Relaxed structures: MgMoO4

In MgMoO4, one Mo atom in 4 was replaced by Cd, In or Te. All runs used one cell of 24 atoms, in which the atoms and the lattice relaxed.

MgMoO4 (P2/c), relaxed in r2SCAN+D3(BJ):
{"group": "P2/c", "cell": {"a": 4.673, "b": 5.675, "c": 4.872, "beta": 90.06}, "sites": [["Mg", "2e", 0, 0.1762, 0.25], ["Mo", "2f", 0.5, 0.3105, 0.75], ["O", "4g", 0.2435, 0.1207, 0.9029], ["O", "4g", 0.2827, 0.3935, 0.4403]]}

Cd substituting for Mo in MgMoO4 (P2/c), 1 in 4, spin-polarized, relaxed in HSE06:
24
Lattice="-4.7508 0.1628 -5.1004 4.671 -0.0094 -5.0159 4.818 -5.9278 0.13" pbc="T T T"
Mg -0.132 -0.725 -8.898
Mo 2.487 -3.936 -8.677
O 3.577 -5.11 -7.909
O 3.263 -2.212 -7.885
O 1.428 -3.485 -7.08
O 1.066 -0.631 -7.019
Mo 2.186 -1.776 -6.298
Mg 4.83 -4.759 -6.167
O 3.515 -0.778 -5.62
O -0.926 -0.481 -5.525
O 3.468 -3.549 -5.227
O -1.234 -3.529 -5.13
O 1.313 -2.221 -4.794
O 1.233 -5.106 -4.548
O 5.968 -5.035 -4.358
O 5.944 -2.352 -4.326
Mo 2.463 -4.072 -3.752
Mg -0.051 -1.023 -3.804
O 3.449 -2.403 -3.128
O 3.546 -5.179 -2.969
O 1.402 -3.603 -2.306
O 0.901 -0.545 -2.135
Cd 2.312 -1.941 -1.213
Mg 4.785 -4.876 -1.141

Cd substituting for Mo in MgMoO4 (P2/c), 1 in 4, spin-polarized, relaxed in PBEsol:
24
Lattice="-4.6948 0.1881 -5.0798 4.6542 -0.0343 -5.0318 4.8119 -5.9332 0.1115" pbc="T T T"
O 1.405 -2.199 -9.411
Mg -0.014 -0.789 -8.886
Mo 2.52 -3.943 -8.765
O 3.26 -2.19 -7.971
O 3.607 -5.092 -7.933
O 1.439 -3.47 -7.101
O 1.064 -0.638 -7.001
Mo 2.166 -1.839 -6.286
Mg 4.78 -4.783 -6.199
O 3.59 -0.85 -5.666
O -0.942 -0.477 -5.529
O 3.432 -3.524 -5.307
O -1.164 -3.579 -5.195
O 1.317 -2.195 -4.749
O 1.253 -5.04 -4.486
O 5.917 -5.115 -4.405
Mg -0.038 -0.91 -3.798
Mo 2.533 -3.987 -3.723
O 3.398 -2.345 -3.082
O 3.607 -5.141 -2.946
O 1.372 -3.6 -2.266
O 0.846 -0.613 -2.052
Cd 2.339 -1.949 -1.249
Mg 4.811 -4.932 -1.146

Cd substituting for Mo in MgMoO4 (P2/c), 1 in 4, spin-polarized, relaxed in r2SCAN:
24
Lattice="-4.719 0.1951 -5.0996 4.6487 -0.034 -5.0241 4.8256 -5.9494 0.1297" pbc="T T T"
Mg -0.105 -0.745 -8.894
Mo 2.508 -3.952 -8.699
O 3.589 -5.131 -7.907
O 3.261 -2.203 -7.926
O 1.422 -3.477 -7.098
O 1.038 -0.617 -7.035
Mo 2.172 -1.779 -6.313
Mg 4.816 -4.807 -6.182
O 3.533 -0.794 -5.627
O -0.96 -0.474 -5.505
O 3.479 -3.554 -5.279
O -1.184 -3.539 -5.149
O 1.315 -2.21 -4.792
O 1.259 -5.079 -4.512
O 5.944 -5.104 -4.383
O 5.963 -2.39 -4.367
Mo 2.54 -4.038 -3.75
Mg -0.021 -0.959 -3.796
O 3.413 -2.387 -3.07
O 3.596 -5.179 -2.944
O 1.368 -3.615 -2.298
O 0.918 -0.543 -2.105
Cd 2.332 -1.992 -1.246
Mg 4.801 -4.925 -1.123

Cd substituting for Mo in MgMoO4 (P2/c), 1 in 4, spin-polarized, relaxed in r2SCAN+D3(BJ):
24
Lattice="-4.7021 0.1774 -5.0846 4.6236 -0.0323 -5.0014 4.7927 -5.9163 0.1246" pbc="T T T"
Mg -0.108 -0.751 -8.856
Mo 2.472 -3.947 -8.67
O 3.557 -5.121 -7.877
O 3.242 -2.203 -7.892
O 1.396 -3.473 -7.075
O 1.025 -0.623 -7.007
Mo 2.165 -1.778 -6.283
Mg 4.776 -4.785 -6.164
O 3.514 -0.781 -5.597
O -0.963 -0.479 -5.485
O 3.454 -3.524 -5.27
O -1.189 -3.528 -5.139
O 1.301 -2.215 -4.765
O 1.244 -5.071 -4.515
O 5.902 -5.085 -4.376
O 5.924 -2.379 -4.345
Mg -0.025 -0.963 -3.785
Mo 2.504 -4.021 -3.74
O 3.403 -2.378 -3.061
O 3.566 -5.16 -2.936
O 1.347 -3.598 -2.296
O 0.919 -0.542 -2.105
Cd 2.32 -1.982 -1.24
Mg 4.76 -4.9 -1.128

In substituting for Mo in MgMoO4 (P2/c), 1 in 4, spin-polarized, relaxed in HSE06:
24
Lattice="-4.7115 -0.1557 -5.071 4.6741 0.0525 -5.0269 4.5642 -5.6799 -0.0371" pbc="T T T"
Mo 2.063 -4.003 -8.825
Mg 0.009 -0.995 -8.792
O 3.353 -5.056 -8.092
O 3.299 -2.225 -7.78
O 1.183 -3.579 -7.265
O 1.076 -0.819 -6.95
Mg 4.531 -4.721 -6.395
Mo 2.406 -1.824 -6.283
O 3.543 -0.703 -5.564
O -1.012 -0.675 -5.514
O 3.194 -3.515 -5.448
O -1.426 -3.693 -5.283
O 1.34 -2.25 -4.669
O 1.045 -5.145 -4.635
O 5.706 -4.989 -4.526
O 5.931 -2.215 -4.463
Mo 2.122 -3.966 -3.897
Mg -0.035 -1.047 -3.79
O 3.379 -4.917 -3.106
O 3.349 -2.209 -3.058
O 1.184 -3.545 -2.386
O 0.931 -0.589 -2.068
Mg 4.522 -4.642 -1.285
In 2.29 -1.964 -1.192

In substituting for Mo in MgMoO4 (P2/c), 1 in 4, spin-polarized, relaxed in PBEsol:
24
Lattice="-4.6995 -0.1449 -5.0425 4.6726 0.0315 -5.0077 4.5775 -5.6955 -0.0474" pbc="T T T"
O 1.251 -2.354 -9.501
Mo 2.138 -4.009 -8.833
Mg -0.048 -1.045 -8.744
O 3.392 -5.061 -8.045
O 3.306 -2.251 -7.793
O 1.186 -3.533 -7.251
O 1.024 -0.86 -6.906
Mg 4.545 -4.768 -6.327
Mo 2.415 -1.88 -6.264
O 3.182 -3.535 -5.45
O -0.916 -0.704 -5.49
O 3.526 -0.715 -5.532
O -1.406 -3.672 -5.293
O 1.01 -5.126 -4.591
O 1.343 -2.262 -4.622
O 5.726 -4.997 -4.548
Mo 2.135 -3.983 -3.81
Mg 0 -1.011 -3.739
O 3.401 -5.001 -3.086
O 3.304 -2.299 -3.096
O 1.179 -3.582 -2.314
O 0.988 -0.541 -2.075
Mg 4.562 -4.694 -1.31
In 2.329 -1.854 -1.24

In substituting for Mo in MgMoO4 (P2/c), 1 in 4, spin-polarized, relaxed in r2SCAN:
24
Lattice="-4.7008 -0.1462 -5.0769 4.6502 0.0452 -5.0202 4.5578 -5.6926 -0.0298" pbc="T T T"
Mo 2.054 -4.003 -8.831
Mg -0.026 -0.997 -8.795
O 3.335 -5.076 -8.073
O 3.285 -2.234 -7.796
O 1.16 -3.56 -7.251
O 1.04 -0.82 -6.952
Mg 4.514 -4.749 -6.375
Mo 2.391 -1.833 -6.283
O 3.543 -0.697 -5.561
O -1.005 -0.671 -5.506
O 3.188 -3.522 -5.449
O -1.41 -3.688 -5.289
O 1.329 -2.246 -4.65
O 1.029 -5.154 -4.631
O 5.676 -5.007 -4.539
O 5.901 -2.217 -4.461
Mo 2.124 -3.98 -3.873
Mg -0.035 -1.017 -3.781
O 3.381 -4.959 -3.082
O 3.333 -2.242 -3.07
O 1.173 -3.558 -2.359
O 0.951 -0.571 -2.078
Mg 4.524 -4.668 -1.277
In 2.297 -1.941 -1.204

In substituting for Mo in MgMoO4 (P2/c), 1 in 4, spin-polarized, relaxed in r2SCAN+D3(BJ):
24
Lattice="-4.6834 -0.1357 -5.0636 4.628 0.0446 -5.0026 4.5449 -5.6752 -0.0221" pbc="T T T"
Mo 2.048 -3.979 -8.797
Mg -0.034 -0.98 -8.772
O 3.32 -5.058 -8.037
O 3.271 -2.229 -7.775
O 1.152 -3.531 -7.216
O 1.032 -0.8 -6.936
Mg 4.503 -4.73 -6.348
Mo 2.371 -1.821 -6.264
O -1.009 -0.658 -5.485
O 3.529 -0.69 -5.541
O 3.183 -3.506 -5.425
O -1.396 -3.662 -5.265
O 1.029 -5.138 -4.617
O 1.318 -2.237 -4.638
O 5.654 -4.994 -4.521
O 5.868 -2.214 -4.442
Mo 2.125 -3.966 -3.859
Mg -0.038 -1.013 -3.768
O 3.372 -4.947 -3.058
O 3.328 -2.239 -3.055
O 1.168 -3.539 -2.348
O 0.954 -0.563 -2.078
Mg 4.51 -4.656 -1.265
In 2.285 -1.934 -1.198

Te substituting for Mo in MgMoO4 (P2/c), 1 in 4, relaxed in HSE06:
24
Lattice="-4.6447 0 -4.8779 4.735 0 -4.9545 4.6899 -5.6685 -0.0383" pbc="T T T"
Mo 2.354 -3.883 -8.579
Mg 0.079 -0.981 -8.603
O 3.613 -4.928 -7.934
O 3.402 -2.23 -7.645
O 1.375 -3.448 -7.1
O 1.227 -0.67 -6.914
Mg 4.703 -4.739 -6.194
Mo 2.401 -1.733 -6.164
O -1.083 -0.699 -5.38
O 3.576 -0.67 -5.414
O -1.307 -3.406 -5.216
O 3.428 -3.448 -5.229
O 1.401 -2.23 -4.684
O 6.055 -2.207 -4.622
O 5.868 -4.952 -4.492
O 1.19 -4.928 -4.394
Mo 2.448 -3.883 -3.75
Mg 0.034 -1.076 -3.687
O 3.579 -4.952 -2.959
O 3.392 -2.207 -2.829
O 1.374 -3.406 -2.159
O 1.151 -0.699 -1.994
Mg 4.744 -4.739 -1.257
Te 2.356 -1.909 -1.248

Te substituting for Mo in MgMoO4 (P2/c), 1 in 4, relaxed in PBEsol:
24
Lattice="-4.6532 0 -4.8923 4.7384 0 -4.9642 4.6958 -5.6661 -0.0359" pbc="T T T"
Mo 2.354 -3.881 -8.596
Mg 0.075 -0.964 -8.624
O 3.622 -4.944 -7.948
O 3.408 -2.237 -7.674
O 1.366 -3.437 -7.103
O 1.215 -0.661 -6.932
Mg 4.713 -4.733 -6.21
Mo 2.401 -1.739 -6.178
O -1.082 -0.679 -5.389
O 3.587 -0.661 -5.424
O 3.436 -3.437 -5.253
O -1.301 -3.414 -5.225
O 1.394 -2.237 -4.682
O 6.05 -2.215 -4.618
O 5.858 -4.966 -4.497
O 1.18 -4.944 -4.408
Mo 2.449 -3.881 -3.76
Mg 0.032 -1.061 -3.696
O 3.597 -4.966 -2.967
O 3.405 -2.215 -2.846
O 1.364 -3.414 -2.167
O 1.146 -0.679 -2.004
Mg 4.742 -4.733 -1.255
Te 2.359 -1.9 -1.25

Te substituting for Mo in MgMoO4 (P2/c), 1 in 4, relaxed in r2SCAN:
24
Lattice="-4.6513 0 -4.8979 4.7252 0 -4.9591 4.6882 -5.6693 -0.0306" pbc="T T T"
Mo 2.338 -3.891 -8.596
Mg 0.065 -0.966 -8.625
O 3.607 -4.942 -7.939
O 3.397 -2.229 -7.666
O 1.352 -3.447 -7.109
O 1.207 -0.657 -6.938
Mg 4.696 -4.743 -6.203
Mo 2.39 -1.727 -6.176
O -1.093 -0.689 -5.391
O 3.574 -0.657 -5.414
O -1.307 -3.414 -5.236
O 3.429 -3.447 -5.243
O 1.383 -2.229 -4.685
O 6.036 -2.208 -4.62
O 5.848 -4.971 -4.498
O 1.174 -4.942 -4.412
Mo 2.442 -3.891 -3.756
Mg 0.028 -1.053 -3.696
O 3.584 -4.971 -2.956
O 3.396 -2.208 -2.834
O 1.363 -3.414 -2.156
O 1.148 -0.689 -2.002
Mg 4.736 -4.743 -1.251
Te 2.353 -1.904 -1.247

Te substituting for Mo in MgMoO4 (P2/c), 1 in 4, relaxed in r2SCAN+D3(BJ):
24
Lattice="-4.6365 0 -4.8857 4.7056 0 -4.9425 4.6711 -5.6456 -0.0284" pbc="T T T"
Mo 2.327 -3.877 -8.568
Mg 0.06 -0.96 -8.6
O 3.592 -4.928 -7.911
O 3.386 -2.223 -7.646
O 1.339 -3.429 -7.084
O 1.198 -0.65 -6.92
Mg 4.678 -4.722 -6.184
Mo 2.379 -1.72 -6.157
O -1.091 -0.68 -5.373
O 3.559 -0.65 -5.394
O -1.301 -3.399 -5.223
O 3.418 -3.429 -5.23
O 1.371 -2.223 -4.668
O 6.008 -2.201 -4.602
O 5.823 -4.956 -4.485
O 1.165 -4.928 -4.402
Mo 2.431 -3.877 -3.745
Mg 0.026 -1.045 -3.686
O 3.571 -4.956 -2.943
O 3.386 -2.201 -2.826
O 1.352 -3.399 -2.149
O 1.143 -0.68 -1.998
Mg 4.716 -4.722 -1.244
Te 2.344 -1.894 -1.243
